Relaxed structures: MgScAg2F7

In MgScAg2F7, one F atom in 28 (site 1 of 6) was replaced by O, Cl or Br. All runs used one cell of 44 atoms, in which the atoms and the lattice relaxed.

MgScAg2F7 (Imm2), relaxed in HSE06:
{"group": "Imm2", "cell": {"a": 7.457, "b": 10.58, "c": 7.895}, "sites": [["Ag", "4c", 0.242, 0, 0.0036], ["Ag", "4d", 0, 0.2698, 0.7983], ["F", "2a", 0, 0, 0.6245], ["F", "2b", 0, 0.5, 0.9702], ["F", "4d", 0, 0.1553, 0.0668], ["F", "4d", 0, 0.3474, 0.5141], ["F", "8e", 0.1959, 0.1328, 0.3728], ["F", "8e", 0.1969, 0.3669, 0.2194], ["Mg", "4c", 0.2477, 0, 0.5459], ["Sc", "4d", 0, 0.2479, 0.2929]]}

MgScAg2F7 (Imm2), relaxed in PBEsol:
{"group": "Imm2", "cell": {"a": 7.396, "b": 10.508, "c": 7.771}, "sites": [["Ag", "4c", 0.2399, 0, 0.999], ["Ag", "4d", 0, 0.2699, 0.7992], ["F", "2a", 0, 0, 0.6279], ["F", "2b", 0, 0.5, 0.9684], ["F", "4d", 0, 0.1546, 0.0631], ["F", "4d", 0, 0.3492, 0.518], ["F", "8e", 0.1977, 0.1329, 0.3709], ["F", "8e", 0.199, 0.3671, 0.2222], ["Mg", "4c", 0.2476, 0, 0.546], ["Sc", "4d", 0, 0.248, 0.2935]]}

MgScAg2F7 (Imm2), relaxed in r2SCAN:
{"group": "Imm2", "cell": {"a": 7.408, "b": 10.488, "c": 7.781}, "sites": [["Ag", "4c", 0.2424, 0, 0.0066], ["Ag", "4d", 0, 0.2652, 0.7969], ["F", "2a", 0, 0, 0.6258], ["F", "2b", 0, 0.5, 0.9694], ["F", "4d", 0, 0.1538, 0.064], ["F", "4d", 0, 0.3491, 0.517], ["F", "8e", 0.1982, 0.1324, 0.3704], ["F", "8e", 0.1995, 0.3673, 0.221], ["Mg", "4c", 0.2481, 0, 0.5453], ["Sc", "4d", 0, 0.248, 0.2929]]}

MgScAg2F7 (Imm2), relaxed in r2SCAN+D3(BJ)-ATM:
{"group": "Imm2", "cell": {"a": 7.394, "b": 10.462, "c": 7.744}, "sites": [["Ag", "4c", 0.2432, 0, 0.0099], ["Ag", "4d", 0, 0.2638, 0.7966], ["F", "2a", 0, 0, 0.6258], ["F", "2b", 0, 0.5, 0.969], ["F", "4d", 0, 0.1533, 0.0634], ["F", "4d", 0, 0.3492, 0.5176], ["F", "8e", 0.1985, 0.1321, 0.3693], ["F", "8e", 0.2, 0.3673, 0.221], ["Mg", "4c", 0.2482, 0, 0.545], ["Sc", "4d", 0, 0.2482, 0.2927]]}

O substituting for F (site 1 of 6) in MgScAg2F7 (Imm2), 1 in 28, spin-polarized, relaxed in HSE06:
{"group": "Pmm2", "cell": {"a": 7.515, "b": 10.586, "c": 7.843}, "sites": [["Ag", "2e", 0.2606, 0, 0.9169], ["Ag", "2f", 0.2341, 0.5, 0.4135], ["Ag", "2g", 0, 0.1855, 0.2387], ["Ag", "2h", 0.5, 0.2744, 0.7151], ["F", "1b", 0, 0.5, 0.0347], ["F", "1c", 0.5, 0, 0.5562], ["F", "1d", 0.5, 0.5, 0.8873], ["F", "2g", 0, 0.1543, 0.935], ["F", "2g", 0, 0.3369, 0.4776], ["F", "2h", 0.5, 0.156, 0.9833], ["F", "2h", 0.5, 0.3517, 0.4303], ["F", "4i", 0.1943, 0.1324, 0.639], ["F", "4i", 0.1966, 0.3684, 0.7846], ["F", "4i", 0.3019, 0.3668, 0.1347], ["F", "4i", 0.312, 0.1336, 0.2963], ["Mg", "2e", 0.2575, 0, 0.4685], ["Mg", "2f", 0.2462, 0.5, 0.9613], ["O", "1a", 0, 0, 0.3682], ["Sc", "2g", 0, 0.2531, 0.7123], ["Sc", "2h", 0.5, 0.2522, 0.2088]]}

O substituting for F (site 1 of 6) in MgScAg2F7 (Imm2), 1 in 28, spin-polarized, relaxed in PBEsol:
{"group": "Pmm2", "cell": {"a": 7.452, "b": 10.49, "c": 7.685}, "sites": [["Ag", "2e", 0.2376, 0, 0.0118], ["Ag", "2f", 0.2458, 0.5, 0.4644], ["Ag", "2g", 0, 0.1917, 0.2437], ["Ag", "2h", 0.5, 0.2323, 0.6955], ["F", "1b", 0, 0.5, 0.0086], ["F", "1c", 0.5, 0, 0.5543], ["F", "1d", 0.5, 0.5, 0.8958], ["F", "2g", 0, 0.1577, 0.9377], ["F", "2g", 0, 0.3409, 0.4678], ["F", "2h", 0.5, 0.1508, 0.9809], ["F", "2h", 0.5, 0.3525, 0.4338], ["F", "4i", 0.1903, 0.1338, 0.6289], ["F", "4i", 0.2066, 0.3689, 0.766], ["F", "4i", 0.2902, 0.3647, 0.1331], ["F", "4i", 0.3165, 0.1334, 0.2885], ["Mg", "2e", 0.2527, 0, 0.4622], ["Mg", "2f", 0.2487, 0.5, 0.953], ["O", "1a", 0, 0, 0.3404], ["Sc", "2g", 0, 0.2543, 0.7097], ["Sc", "2h", 0.5, 0.2606, 0.2003]]}

O substituting for F (site 1 of 6) in MgScAg2F7 (Imm2), 1 in 28, spin-polarized, relaxed in r2SCAN:
{"group": "Pmm2", "cell": {"a": 7.458, "b": 10.501, "c": 7.701}, "sites": [["Ag", "2e", 0.2562, 0, 0.9282], ["Ag", "2f", 0.2359, 0.5, 0.4263], ["Ag", "2g", 0, 0.1865, 0.2418], ["Ag", "2h", 0.5, 0.258, 0.706], ["F", "1b", 0, 0.5, 0.0246], ["F", "1c", 0.5, 0, 0.5628], ["F", "1d", 0.5, 0.5, 0.8921], ["F", "2g", 0, 0.1556, 0.9395], ["F", "2g", 0, 0.3375, 0.4717], ["F", "2h", 0.5, 0.1533, 0.9802], ["F", "2h", 0.5, 0.3554, 0.4322], ["F", "4i", 0.1954, 0.1319, 0.6422], ["F", "4i", 0.2026, 0.3697, 0.7756], ["F", "4i", 0.2942, 0.3656, 0.1356], ["F", "4i", 0.3137, 0.1338, 0.2966], ["Mg", "2e", 0.2558, 0, 0.4685], ["Mg", "2f", 0.2478, 0.5, 0.9583], ["O", "1a", 0, 0, 0.3646], ["Sc", "2g", 0, 0.2547, 0.7125], ["Sc", "2h", 0.5, 0.2548, 0.2064]]}

O substituting for F (site 1 of 6) in MgScAg2F7 (Imm2), 1 in 28, spin-polarized, relaxed in r2SCAN+D3(BJ)-ATM:
{"group": "Pmm2", "cell": {"a": 7.444, "b": 10.471, "c": 7.66}, "sites": [["Ag", "2e", 0.2549, 0, 0.9318], ["Ag", "2f", 0.2368, 0.5, 0.4304], ["Ag", "2g", 0, 0.1878, 0.2425], ["Ag", "2h", 0.5, 0.2542, 0.7032], ["F", "1b", 0, 0.5, 0.0224], ["F", "1c", 0.5, 0, 0.5641], ["F", "1d", 0.5, 0.5, 0.894], ["F", "2g", 0, 0.156, 0.9405], ["F", "2g", 0, 0.3381, 0.4711], ["F", "2h", 0.5, 0.1527, 0.9793], ["F", "2h", 0.5, 0.3561, 0.4323], ["F", "4i", 0.1951, 0.1317, 0.6425], ["F", "4i", 0.204, 0.37, 0.7736], ["F", "4i", 0.2922, 0.3652, 0.1358], ["F", "4i", 0.3143, 0.1337, 0.2962], ["Mg", "2e", 0.2555, 0, 0.4682], ["Mg", "2f", 0.248, 0.5, 0.9579], ["O", "1a", 0, 0, 0.3631], ["Sc", "2g", 0, 0.2552, 0.7129], ["Sc", "2h", 0.5, 0.2554, 0.2054]]}

Cl substituting for F (site 1 of 6) in MgScAg2F7 (Imm2), 1 in 28, relaxed in HSE06:
{"group": "Pmm2", "cell": {"a": 7.719, "b": 10.488, "c": 7.858}, "sites": [["Ag", "2e", 0.2393, 0, 0.0067], ["Ag", "2f", 0.2521, 0.5, 0.4778], ["Ag", "2g", 0, 0.2608, 0.2008], ["Ag", "2h", 0.5, 0.2489, 0.7123], ["Cl", "1a", 0, 0, 0.273], ["F", "1b", 0, 0.5, 0.025], ["F", "1c", 0.5, 0, 0.5753], ["F", "1d", 0.5, 0.5, 0.884], ["F", "2g", 0, 0.1596, 0.9252], ["F", "2g", 0, 0.3523, 0.48], ["F", "2h", 0.5, 0.1545, 0.9886], ["F", "2h", 0.5, 0.3539, 0.4353], ["F", "4i", 0.1856, 0.1328, 0.6196], ["F", "4i", 0.1971, 0.3673, 0.7772], ["F", "4i", 0.3011, 0.3667, 0.1291], ["F", "4i", 0.3271, 0.1346, 0.3015], ["Mg", "2e", 0.2753, 0, 0.4689], ["Mg", "2f", 0.2496, 0.5, 0.9537], ["Sc", "2g", 0, 0.2511, 0.7024], ["Sc", "2h", 0.5, 0.2576, 0.2086]]}

Cl substituting for F (site 1 of 6) in MgScAg2F7 (Imm2), 1 in 28, relaxed in PBEsol:
{"group": "Pmm2", "cell": {"a": 7.646, "b": 10.403, "c": 7.735}, "sites": [["Ag", "2e", 0.239, 0, 0.0115], ["Ag", "2f", 0.253, 0.5, 0.4776], ["Ag", "2g", 0, 0.2549, 0.2044], ["Ag", "2h", 0.5, 0.2497, 0.7105], ["Cl", "1a", 0, 0, 0.2663], ["F", "1b", 0, 0.5, 0.0217], ["F", "1c", 0.5, 0, 0.5843], ["F", "1d", 0.5, 0.5, 0.8883], ["F", "2g", 0, 0.1605, 0.9277], ["F", "2g", 0, 0.3554, 0.4747], ["F", "2h", 0.5, 0.1523, 0.9837], ["F", "2h", 0.5, 0.355, 0.4381], ["F", "4i", 0.1854, 0.1337, 0.6204], ["F", "4i", 0.2021, 0.3677, 0.7725], ["F", "4i", 0.2962, 0.3659, 0.1325], ["F", "4i", 0.3268, 0.1344, 0.3005], ["Mg", "2e", 0.2763, 0, 0.4708], ["Mg", "2f", 0.2491, 0.5, 0.954], ["Sc", "2g", 0, 0.2532, 0.702], ["Sc", "2h", 0.5, 0.2584, 0.2064]]}

Cl substituting for F (site 1 of 6) in MgScAg2F7 (Imm2), 1 in 28, relaxed in r2SCAN:
{"group": "Pmm2", "cell": {"a": 7.658, "b": 10.403, "c": 7.739}, "sites": [["Ag", "2e", 0.2411, 0, 0.002], ["Ag", "2f", 0.2522, 0.5, 0.4757], ["Ag", "2g", 0, 0.2611, 0.2015], ["Ag", "2h", 0.5, 0.247, 0.7072], ["Cl", "1a", 0, 0, 0.2774], ["F", "1b", 0, 0.5, 0.0242], ["F", "1c", 0.5, 0, 0.5791], ["F", "1d", 0.5, 0.5, 0.8873], ["F", "2g", 0, 0.1572, 0.929], ["F", "2g", 0, 0.3543, 0.4782], ["F", "2h", 0.5, 0.1524, 0.9837], ["F", "2h", 0.5, 0.3558, 0.4364], ["F", "4i", 0.1884, 0.1328, 0.6236], ["F", "4i", 0.2006, 0.3674, 0.7757], ["F", "4i", 0.2965, 0.367, 0.1318], ["F", "4i", 0.3263, 0.1348, 0.3003], ["Mg", "2e", 0.2746, 0, 0.4691], ["Mg", "2f", 0.2495, 0.5, 0.9538], ["Sc", "2g", 0, 0.2518, 0.7037], ["Sc", "2h", 0.5, 0.2583, 0.2062]]}

Cl substituting for F (site 1 of 6) in MgScAg2F7 (Imm2), 1 in 28, relaxed in r2SCAN+D3(BJ)-ATM:
{"group": "Pmm2", "cell": {"a": 7.64, "b": 10.38, "c": 7.703}, "sites": [["Ag", "2e", 0.2416, 0, 0.9999], ["Ag", "2f", 0.2519, 0.5, 0.4733], ["Ag", "2g", 0, 0.2607, 0.202], ["Ag", "2h", 0.5, 0.2467, 0.7062], ["Cl", "1a", 0, 0, 0.2784], ["F", "1b", 0, 0.5, 0.0242], ["F", "1c", 0.5, 0, 0.5801], ["F", "1d", 0.5, 0.5, 0.8883], ["F", "2g", 0, 0.1566, 0.9296], ["F", "2g", 0, 0.3547, 0.478], ["F", "2h", 0.5, 0.152, 0.9829], ["F", "2h", 0.5, 0.3561, 0.4365], ["F", "4i", 0.1888, 0.1326, 0.6247], ["F", "4i", 0.2014, 0.3674, 0.7756], ["F", "4i", 0.2955, 0.3671, 0.1327], ["F", "4i", 0.3261, 0.1349, 0.3003], ["Mg", "2e", 0.2744, 0, 0.4693], ["Mg", "2f", 0.2494, 0.5, 0.9539], ["Sc", "2g", 0, 0.252, 0.704], ["Sc", "2h", 0.5, 0.2584, 0.2057]]}

Br substituting for F (site 1 of 6) in MgScAg2F7 (Imm2), 1 in 28, relaxed in HSE06:
{"group": "Pmm2", "cell": {"a": 7.778, "b": 10.465, "c": 7.888}, "sites": [["Ag", "2e", 0.2425, 0, 0.9951], ["Ag", "2f", 0.2519, 0.5, 0.4754], ["Ag", "2g", 0, 0.2666, 0.195], ["Ag", "2h", 0.5, 0.2579, 0.7182], ["Br", "1a", 0, 0, 0.254], ["F", "1b", 0, 0.5, 0.0261], ["F", "1c", 0.5, 0, 0.5882], ["F", "1d", 0.5, 0.5, 0.8807], ["F", "2g", 0, 0.1646, 0.9209], ["F", "2g", 0, 0.3539, 0.4777], ["F", "2h", 0.5, 0.154, 0.9916], ["F", "2h", 0.5, 0.3566, 0.4353], ["F", "4i", 0.1846, 0.1326, 0.6211], ["F", "4i", 0.1968, 0.3685, 0.7758], ["F", "4i", 0.3033, 0.3665, 0.1273], ["F", "4i", 0.3309, 0.1357, 0.3106], ["Mg", "2e", 0.2815, 0, 0.476], ["Mg", "2f", 0.2499, 0.5, 0.9532], ["Sc", "2g", 0, 0.2525, 0.6992], ["Sc", "2h", 0.5, 0.257, 0.2118]]}

Br substituting for F (site 1 of 6) in MgScAg2F7 (Imm2), 1 in 28, relaxed in PBEsol:
{"group": "Pmm2", "cell": {"a": 7.701, "b": 10.391, "c": 7.766}, "sites": [["Ag", "2e", 0.2437, 0, 0.9989], ["Ag", "2f", 0.2534, 0.5, 0.476], ["Ag", "2g", 0, 0.2631, 0.1983], ["Ag", "2h", 0.5, 0.2598, 0.7177], ["Br", "1a", 0, 0, 0.2466], ["F", "1b", 0, 0.5, 0.0231], ["F", "1c", 0.5, 0, 0.5979], ["F", "1d", 0.5, 0.5, 0.8824], ["F", "2g", 0, 0.1683, 0.9242], ["F", "2g", 0, 0.3574, 0.4721], ["F", "2h", 0.5, 0.1514, 0.9865], ["F", "2h", 0.5, 0.3574, 0.4382], ["F", "4i", 0.1843, 0.1332, 0.623], ["F", "4i", 0.2017, 0.3692, 0.7704], ["F", "4i", 0.2997, 0.3656, 0.1297], ["F", "4i", 0.33, 0.1355, 0.3102], ["Mg", "2e", 0.2825, 0, 0.4787], ["Mg", "2f", 0.2496, 0.5, 0.9531], ["Sc", "2g", 0, 0.2548, 0.6983], ["Sc", "2h", 0.5, 0.2572, 0.21]]}

Br substituting for F (site 1 of 6) in MgScAg2F7 (Imm2), 1 in 28, relaxed in r2SCAN:
{"group": "Pmm2", "cell": {"a": 7.713, "b": 10.392, "c": 7.763}, "sites": [["Ag", "2e", 0.2426, 0, 0.9861], ["Ag", "2f", 0.2524, 0.5, 0.4733], ["Ag", "2g", 0, 0.2683, 0.1956], ["Ag", "2h", 0.5, 0.2539, 0.7122], ["Br", "1a", 0, 0, 0.2587], ["F", "1b", 0, 0.5, 0.0247], ["F", "1c", 0.5, 0, 0.5933], ["F", "1d", 0.5, 0.5, 0.8828], ["F", "2g", 0, 0.163, 0.9251], ["F", "2g", 0, 0.3561, 0.4758], ["F", "2h", 0.5, 0.1515, 0.9866], ["F", "2h", 0.5, 0.3582, 0.4367], ["F", "4i", 0.1876, 0.1321, 0.6272], ["F", "4i", 0.2002, 0.3686, 0.7738], ["F", "4i", 0.2992, 0.3667, 0.1296], ["F", "4i", 0.3301, 0.1364, 0.3111], ["Mg", "2e", 0.2806, 0, 0.4767], ["Mg", "2f", 0.2504, 0.5, 0.9527], ["Sc", "2g", 0, 0.2535, 0.7002], ["Sc", "2h", 0.5, 0.2572, 0.2093]]}

Br substituting for F (site 1 of 6) in MgScAg2F7 (Imm2), 1 in 28, relaxed in r2SCAN+D3(BJ)-ATM:
{"group": "Pmm2", "cell": {"a": 7.692, "b": 10.371, "c": 7.727}, "sites": [["Ag", "2e", 0.2426, 0, 0.9839], ["Ag", "2f", 0.2523, 0.5, 0.4713], ["Ag", "2g", 0, 0.2679, 0.1961], ["Ag", "2h", 0.5, 0.2529, 0.711], ["Br", "1a", 0, 0, 0.2598], ["F", "1b", 0, 0.5, 0.0244], ["F", "1c", 0.5, 0, 0.5945], ["F", "1d", 0.5, 0.5, 0.8836], ["F", "2g", 0, 0.1626, 0.9258], ["F", "2g", 0, 0.3563, 0.4754], ["F", "2h", 0.5, 0.1511, 0.9857], ["F", "2h", 0.5, 0.3584, 0.437], ["F", "4i", 0.1881, 0.1319, 0.6285], ["F", "4i", 0.2009, 0.3686, 0.7736], ["F", "4i", 0.2984, 0.3668, 0.1304], ["F", "4i", 0.3298, 0.1365, 0.3112], ["Mg", "2e", 0.2804, 0, 0.4769], ["Mg", "2f", 0.2504, 0.5, 0.9527], ["Sc", "2g", 0, 0.2538, 0.7005], ["Sc", "2h", 0.5, 0.2573, 0.2088]]}
